Relaxed structures: F-43m AlAs(110) on I4/mmm Ba2ZnN2(101)

5 cells of AlAs(110) on 4 of Ba2ZnN2(101), with [1-12] along [1-1-1]; the film is strained by +2.2% and −3.1% in the plane and +0.3% along its normal. The learned potential PET-MAD placed the film on the substrate, for up to three pairs of terminations. DFT then relaxed up to 6 Å on each side of the interface, with the rest of the substrate held and the rest of the film rigid, and the same atoms of each slab alone.

The interface (45 Al, 45 As, 48 Ba, 48 N and 24 Zn atoms), relaxed in r2SCAN+rVV10:
210
Lattice="2.0729 6.7816 0 -14.5102 6.7816 0 0 0 56" pbc="T T F"
Ba -4.145 2.487 7.219
Ba 0.001 2.487 7.219
Ba -10.363 9.268 7.219
Ba -6.218 9.268 7.219
N -8.291 4.718 8.38
N -4.145 4.718 8.38
N 0.001 4.718 8.38
Zn -12.437 6.517 8.402
Zn -8.291 6.517 8.402
Zn -4.145 6.517 8.402
Zn 0 6.517 8.402
N -10.363 11.5 8.38
N -2.074 1.563 8.685
N -12.438 8.344 8.685
N -8.292 8.344 8.685
N -4.147 8.344 8.685
Ba -6.219 3.998 9.906
Ba -2.073 3.998 9.906
Ba -12.438 10.78 9.906
Ba -8.292 10.78 9.906
Ba 0 0.941 11.053
Ba -10.365 7.723 11.053
Ba -6.219 7.723 11.053
Ba -2.073 7.723 11.053
N -4.151 3.298 11.984
N -0.005 3.298 11.984
N -10.369 10.08 11.984
N -6.224 10.08 11.984
Zn -8.292 5.069 12.429
Zn -4.146 5.069 12.429
Zn 0 5.069 12.429
Zn -10.364 11.851 12.429
N -12.437 6.806 12.987
N -8.292 6.806 12.987
N -4.146 6.806 12.987
N 0 6.806 12.987
Ba -2.073 2.525 13.79
Ba -12.437 9.307 13.79
Ba -8.291 9.307 13.79
Ba -4.146 9.307 13.79
Ba -10.364 6.345 15.016
Ba -6.219 6.345 15.016
Ba -2.073 6.345 15.016
Ba -12.437 13.127 15.016
N -4.146 2.065 15.819
N 0 2.065 15.819
N -10.364 8.846 15.819
N -6.219 8.846 15.819
Zn -4.146 3.802 16.376
Zn 0 3.802 16.376
Zn -10.364 10.583 16.376
Zn -6.219 10.583 16.376
N -8.291 5.539 16.934
N -4.146 5.539 16.934
N 0 5.539 16.934
N -10.364 12.32 16.934
Ba -2.073 1.258 17.737
Ba -12.437 8.04 17.737
Ba -8.292 8.04 17.737
Ba -4.146 8.04 17.737
Ba -10.364 5.078 18.963
Ba -6.219 5.078 18.963
Ba -2.073 5.078 18.963
Ba -12.437 11.86 18.963
N 0 0.797 19.766
N -10.364 7.579 19.766
N -6.219 7.579 19.766
N -2.073 7.579 19.766
Zn -4.146 2.534 20.324
Zn 0 2.534 20.324
Zn -10.364 9.316 20.324
Zn -6.219 9.316 20.324
N -8.292 4.271 20.881
N -4.146 4.271 20.881
N 0 4.271 20.881
N -10.364 11.053 20.881
Ba -12.437 6.773 21.684
Ba -8.292 6.773 21.684
Ba -4.146 6.773 21.684
Ba 0 6.773 21.684
Ba -6.219 3.811 22.911
Ba -2.073 3.811 22.911
Ba -12.437 10.592 22.911
Ba -8.292 10.592 22.911
N -10.364 6.312 23.714
N -6.219 6.312 23.714
N -2.073 6.312 23.714
N -12.437 13.094 23.714
Zn 0 1.267 24.271
Zn -10.364 8.049 24.271
Zn -6.219 8.049 24.271
Zn -2.073 8.049 24.271
N -4.147 3.038 24.686
N 0.005 3.03 24.702
N -10.365 9.809 24.719
N -6.224 9.815 24.703
Ba -8.302 5.445 25.703
Ba -4.141 5.437 25.681
Ba -0.002 5.411 25.698
Ba -10.379 12.203 25.717
Ba -2.055 2.321 26.763
Ba -4.18 9.179 26.78
Ba -12.411 9.134 26.854
Ba -8.317 9.209 26.872
N -2.084 4.729 27.892
N -6.272 4.845 27.945
N -12.412 11.557 27.933
N -10.382 4.877 27.996
Zn -2.09 6.54 28.225
N -2.092 8.331 28.17
N -0.008 1.593 28.315
Zn -6.23 6.661 28.281
N -6.217 8.465 28.298
Zn -12.443 13.364 28.284
Zn -10.362 6.69 28.353
N -10.359 8.495 28.419
Ba -4.16 3.79 29.427
Ba -0.032 3.855 29.505
Ba -8.292 3.965 29.552
Ba -10.397 10.806 29.614
As -7.531 7.937 32.132
As -11.28 6.549 32.175
As -3.844 9.362 32.242
As -2.209 3.951 32.31
As 1.551 5.259 32.267
Al -13.504 7.017 32.904
Al -9.758 8.27 32.943
Al -0.696 5.706 32.992
Al -4.458 4.289 33.129
Al -6.075 9.598 33.133
Al -1.872 2.703 34.41
Al -11.018 5.391 34.363
Al -7.305 6.816 34.35
Al -3.56 8.172 34.389
As -10.324 10.099 34.446
Al -12.647 10.811 34.394
As 0.455 1.992 34.471
As -8.681 4.735 34.496
As -4.971 6.138 34.544
As -1.226 7.468 34.52
As 1.503 5.367 36.445
As -11.355 6.717 36.438
As -2.233 4.028 36.46
Al -4.568 4.711 36.504
Al -0.825 6.059 36.504
Al -13.676 7.408 36.497
As -7.629 8.094 36.452
Al -9.957 8.765 36.491
As -3.898 9.463 36.465
Al -6.233 10.136 36.494
As 0.454 2.008 38.486
Al -1.871 2.684 38.486
As -8.667 4.721 38.486
Al -10.992 5.397 38.486
As -4.936 6.077 38.486
Al -7.261 6.753 38.486
As -1.205 7.434 38.486
Al -3.529 8.109 38.486
As -10.325 10.146 38.486
Al -12.65 10.822 38.486
As -2.241 4.043 40.495
Al -4.566 4.719 40.495
As 1.49 5.399 40.495
Al -0.835 6.075 40.495
As -11.362 6.755 40.495
Al -13.686 7.431 40.495
As -7.631 8.112 40.495
Al -9.955 8.788 40.495
As -3.899 9.468 40.495
Al -6.224 10.144 40.495
As 0.454 2.008 42.504
Al -1.871 2.684 42.504
As -8.667 4.721 42.504
Al -10.992 5.397 42.504
As -4.936 6.077 42.504
Al -7.261 6.753 42.504
As -1.205 7.434 42.504
Al -3.529 8.109 42.504
As -10.325 10.146 42.504
Al -12.65 10.822 42.504
As -2.235 4.016 44.53
Al -4.564 4.703 44.491
As 1.496 5.373 44.53
Al -0.833 6.06 44.491
As -11.356 6.729 44.53
Al -13.685 7.416 44.491
As -7.624 8.085 44.53
Al -9.954 8.772 44.491
As -3.893 9.442 44.53
Al -6.222 10.129 44.491
As 0.456 2.018 46.496
As -8.664 4.73 46.496
As -4.933 6.087 46.496
As -1.202 7.443 46.496
As -10.323 10.156 46.496
Al -1.868 2.701 46.613
Al -10.988 5.414 46.613
Al -7.257 6.77 46.613
Al -3.526 8.127 46.613
Al -12.647 10.839 46.613
Al -4.423 4.309 48.056
Al -0.692 5.666 48.056
Al -13.544 7.022 48.056
Al -9.813 8.378 48.056
Al -6.081 9.735 48.056
As -2.173 3.884 48.743
As 1.559 5.241 48.743
As -11.293 6.597 48.743
As -7.562 7.953 48.743
As -3.831 9.31 48.743

The strained slab of F-43m AlAs(110) alone (45 Al and 45 As atoms), relaxed in r2SCAN+rVV10:
90
Lattice="2.0729 6.7816 0 -14.5102 6.7816 0 0 0 30.24" pbc="T T F"
As -2.179 3.865 6.866
As 1.552 5.222 6.866
As -11.3 6.578 6.866
As -7.569 7.935 6.866
As -3.838 9.291 6.866
Al -4.434 4.298 7.549
Al -0.703 5.654 7.549
Al -13.554 7.011 7.549
Al -9.823 8.367 7.549
Al -6.092 9.723 7.549
Al -1.871 2.685 9.003
Al -10.992 5.398 9.003
Al -7.261 6.754 9.003
Al -3.529 8.111 9.003
Al -12.65 10.823 9.003
As 0.455 2.002 9.113
As -8.666 4.715 9.113
As -4.934 6.071 9.113
As -1.203 7.428 9.113
As -10.324 10.14 9.113
As -2.238 3.999 11.078
Al -4.567 4.689 11.122
As 1.493 5.356 11.078
Al -0.836 6.045 11.122
As -11.358 6.712 11.078
Al -13.688 7.402 11.122
As -7.627 8.068 11.078
Al -9.957 8.758 11.122
As -3.896 9.425 11.078
Al -6.226 10.114 11.122
As 0.452 1.991 13.109
Al -1.873 2.666 13.109
As -8.669 4.703 13.109
Al -10.994 5.379 13.109
As -4.938 6.06 13.109
Al -7.263 6.735 13.109
As -1.207 7.416 13.109
Al -3.531 8.092 13.109
As -10.327 10.129 13.109
Al -12.652 10.804 13.109
As -2.243 4.025 15.118
Al -4.568 4.701 15.118
As 1.488 5.381 15.118
Al -0.837 6.057 15.118
As -11.364 6.738 15.118
Al -13.688 7.413 15.118
As -7.633 8.094 15.118
Al -9.957 8.77 15.118
As -3.901 9.45 15.118
Al -6.226 10.126 15.118
As 0.452 1.991 17.127
Al -1.873 2.666 17.127
As -8.669 4.703 17.127
Al -10.994 5.379 17.127
As -4.938 6.06 17.127
Al -7.263 6.735 17.127
As -1.207 7.416 17.127
Al -3.531 8.092 17.127
As -10.327 10.129 17.127
Al -12.652 10.804 17.127
Al -4.566 4.685 19.114
Al -0.835 6.042 19.114
Al -13.687 7.398 19.114
Al -9.956 8.754 19.114
Al -6.224 10.111 19.114
As -2.237 3.998 19.153
As 1.494 5.355 19.153
As -11.358 6.711 19.153
As -7.626 8.068 19.153
As -3.895 9.424 19.153
As 0.454 2 21.119
As -8.666 4.712 21.119
As -4.935 6.069 21.119
As -1.204 7.425 21.119
As -10.325 10.138 21.119
Al -1.87 2.684 21.236
Al -10.99 5.396 21.236
Al -7.259 6.753 21.236
Al -3.528 8.109 21.236
Al -12.649 10.822 21.236
Al -4.425 4.291 22.679
Al -0.694 5.648 22.679
Al -13.546 7.004 22.679
Al -9.815 8.36 22.679
Al -6.083 9.717 22.679
As -2.175 3.867 23.366
As 1.557 5.223 23.366
As -11.295 6.579 23.366
As -7.564 7.936 23.366
As -3.833 9.292 23.366
